Relaxed crystal structures

Ta2O5 (I4/mmm), no spin, relaxed in HSE06:
{"group": "I4/mmm", "cell": {"a": 20.398, "c": 3.804}, "sites": [["Ta", "8i", 0.1314, 0, 0], ["Ta", "16l", 0.2664, 0.1354, 0], ["Ta", "8i", 0.4004, 0, 0], ["O", "8h", 0.0697, 0.0697, 0], ["O", "8h", 0.206, 0.206, 0], ["O", "16l", 0.21, 0.0692, 0], ["O", "16l", 0.3474, 0.0687, 0], ["O", "8j", 0.3556, 0.5, 0], ["O", "16l", 0.3509, 0.21, 0], ["O", "8j", 0.0663, 0.5, 0]]}

Ta2O5 (Pnma), relaxed in HSE06:
{"group": "Pnma", "cell": {"a": 12.284, "b": 5.693, "c": 7.136}, "sites": [["Ta", "4c", 0.0556, 0.25, 0.3498], ["Ta", "4c", 0.345, 0.25, 0.5327], ["O", "4b", 0, 0, 0.5], ["O", "8d", 0.1204, 0.0105, 0.1691], ["O", "4c", 0.1971, 0.25, 0.4798], ["O", "4c", 0.4249, 0.25, 0.3134]]}

Ta2O5 (P6/mmm), relaxed in HSE06:
{"group": "P6/mmm", "cell": {"a": 6.565, "c": 3.865}, "sites": [["Ta", "2c", "1/3", "2/3", 0], ["O", "3f", 0.5, 0, 0], ["O", "2d", "1/3", "2/3", 0.5]]}

Ta2O5 (C2/m), relaxed in HSE06:
{"group": "C2/m", "cell": {"a": 28.644, "b": 3.805, "c": 17.662, "beta": 125.1}, "sites": [["Ta", "4i", 0.9798, 0, 0.1294], ["Ta", "4i", 0.1126, 0, 0.1329], ["Ta", "4i", 0.8452, 0, 0.1294], ["Ta", "4i", 0.248, 0, 0.1323], ["Ta", "4i", 0.0759, 0, 0.4032], ["Ta", "4i", 0.2087, 0, 0.4025], ["Ta", "4i", 0.9385, 0, 0.3994], ["Ta", "4i", 0.342, 0, 0.3994], ["O", "4i", 0.4808, 0, 0.147], ["O", "4i", 0.6234, 0, 0.1444], ["O", "4i", 0.3306, 0, 0.1402], ["O", "4i", 0.7703, 0, 0.1414], ["O", "4i", 0.5893, 0, 0.4469], ["O", "4i", 0.7264, 0, 0.4391], ["O", "4i", 0.4253, 0, 0.4113], ["O", "4i", 0.87, 0, 0.4244], ["O", "4i", 0.9334, 0, -0.0005], ["O", "4i", 0.7928, 0, -0.001], ["O", "4i", 0.0514, 0, 0.1457], ["O", "4i", 0.1454, 0, 0.4153], ["O", "4i", 0.0254, 0, 0.2831], ["O", "4i", 0.168, 0, 0.2801], ["O", "4i", 0.8978, 0, 0.2766], ["O", "4i", 0.3046, 0, 0.2761], ["O", "4i", 0.9089, 0, 0.1336], ["O", "4i", 0.1882, 0, 0.1389], ["O", "4i", 0.0157, 0, 0.4419], ["O", "4i", 0.2847, 0, 0.4132]]}

Ta2O5 (Immm), relaxed in HSE06:
{"group": "Immm", "cell": {"a": 13.335, "b": 6.01, "c": 6.965}, "sites": [["Ta", "4e", 0.1109, 0, 0], ["Ta", "4f", 0.2923, 0.5, 0], ["O", "4g", 0, 0.2049, 0], ["O", "8n", 0.2139, 0.2502, 0], ["O", "8m", 0.1285, 0, 0.2819]]}
